Relaxed structures: P4/nmm SnO(001) on Pm-3m PbTiO3(100)

1 cell of SnO(001) on 1 of PbTiO3(100), with [010] along [010]; the film is strained by +3.5% and +3.5% in the plane and −0.7% along its normal. The learned potential PET-MAD placed the film on the substrate, for up to three pairs of terminations. DFT then relaxed up to 6 Å on each side of the interface, with the rest of the substrate held and the rest of the film rigid, and the same atoms of each slab alone.

The interface (25 O, 5 Pb, 10 Sn and 5 Ti atoms), relaxed in r2SCAN+rVV10:
45
Lattice="3.9296 0 0 0 3.9296 0 0 0 56" pbc="T T F"
O 1.829 1.958 7.037
Pb 0.438 0.048 7.051
Ti 2.093 1.986 8.911
O 1.842 3.921 8.92
O 3.89 1.934 8.958
O 1.879 1.951 10.933
Pb 0.21 0.032 10.966
O 1.965 0 12.894
O 0 1.965 12.894
Ti 1.965 1.965 12.894
Pb 0 0 14.859
O 1.965 1.965 14.859
O 1.965 0 16.823
O 0 1.965 16.823
Ti 1.965 1.965 16.823
Pb 0 0 18.788
O 1.965 1.965 18.788
O 2.008 0.034 20.739
Ti 1.901 1.899 20.718
O 0.034 2.009 20.739
O 2.021 2.022 22.731
Pb 3.815 3.811 22.849
Ti 1.876 1.875 24.579
O 2.014 0.047 24.702
O 0.046 2.014 24.701
Sn 2.035 2.035 27.594
O 2.031 0.061 28.686
O 0.061 2.03 28.686
Sn 0.065 0.065 29.788
Sn 2.03 2.03 32.242
O 2.029 0.063 33.353
O 0.065 2.031 33.354
Sn 0.064 0.066 34.463
Sn 2.03 2.03 36.977
O 2.029 0.063 38.089
O 0.065 2.031 38.09
Sn 0.064 0.066 39.199
Sn 2.03 2.03 41.713
O 2.029 0.063 42.825
O 0.065 2.031 42.825
Sn 0.064 0.066 43.935
Sn 2.027 2.035 46.57
O 2.025 0.069 47.685
O 0.06 2.035 47.684
Sn 0.062 0.07 48.797

The strained slab of P4/nmm SnO(001) alone (10 O and 10 Sn atoms), relaxed in r2SCAN+rVV10:
20
Lattice="3.9296 0 0 0 3.9296 0 0 0 34.56" pbc="T T F"
Sn 2.03 2.031 6.633
O 2.03 0.066 7.747
O 0.065 2.031 7.746
Sn 0.066 0.066 8.856
Sn 2.033 2.029 11.433
O 2.033 0.062 12.545
O 0.068 2.029 12.545
Sn 0.068 0.064 13.655
Sn 2.033 2.029 16.169
O 2.033 0.062 17.281
O 0.068 2.029 17.281
Sn 0.068 0.064 18.391
Sn 2.033 2.029 20.905
O 2.033 0.062 22.017
O 0.068 2.029 22.017
Sn 0.068 0.064 23.127
Sn 2.03 2.034 25.761
O 2.028 0.068 26.876
O 0.063 2.033 26.876
Sn 0.066 0.068 27.988

The interface (25 O, 5 Pb, 10 Sn and 5 Ti atoms), relaxed in r2SCAN+rVV10:
45
Lattice="3.9296 0 0 0 3.9296 0 0 0 56" pbc="T T F"
O 2.028 0.051 6.843
O 0.057 2.022 6.839
Ti 1.885 1.895 6.983
Pb 3.807 3.829 8.674
O 2.018 2.011 8.807
O 2.021 0.035 10.807
Ti 1.895 1.903 10.828
O 0.043 2.012 10.806
Pb 0 0 12.748
O 1.965 1.965 12.748
O 1.965 0 14.713
O 0 1.965 14.713
Ti 1.965 1.965 14.713
Pb 0 0 16.678
O 1.965 1.965 16.678
O 1.965 0 18.642
O 0 1.965 18.642
Ti 1.965 1.965 18.642
O 1.885 1.982 20.6
Pb 0.184 3.888 20.572
O 1.841 0.009 22.613
Ti 2.079 1.945 22.624
O 3.885 1.994 22.578
O 1.82 1.973 24.504
Pb 0.412 3.883 24.483
Sn 1.971 3.909 27.758
O 1.966 1.943 28.861
O 3.924 3.908 28.863
Sn 0 1.943 29.968
Sn 1.964 3.907 32.424
O 1.963 1.94 33.536
O 3.928 3.908 33.536
Sn 3.927 1.943 34.646
Sn 1.964 3.907 37.16
O 1.963 1.94 38.272
O 3.928 3.908 38.272
Sn 3.927 1.943 39.382
Sn 1.964 3.907 41.896
O 1.963 1.94 43.008
O 3.928 3.908 43.008
Sn 3.927 1.943 44.118
Sn 1.961 3.912 46.753
O 1.959 1.946 47.867
O 3.923 3.912 47.867
Sn 3.926 1.947 48.98
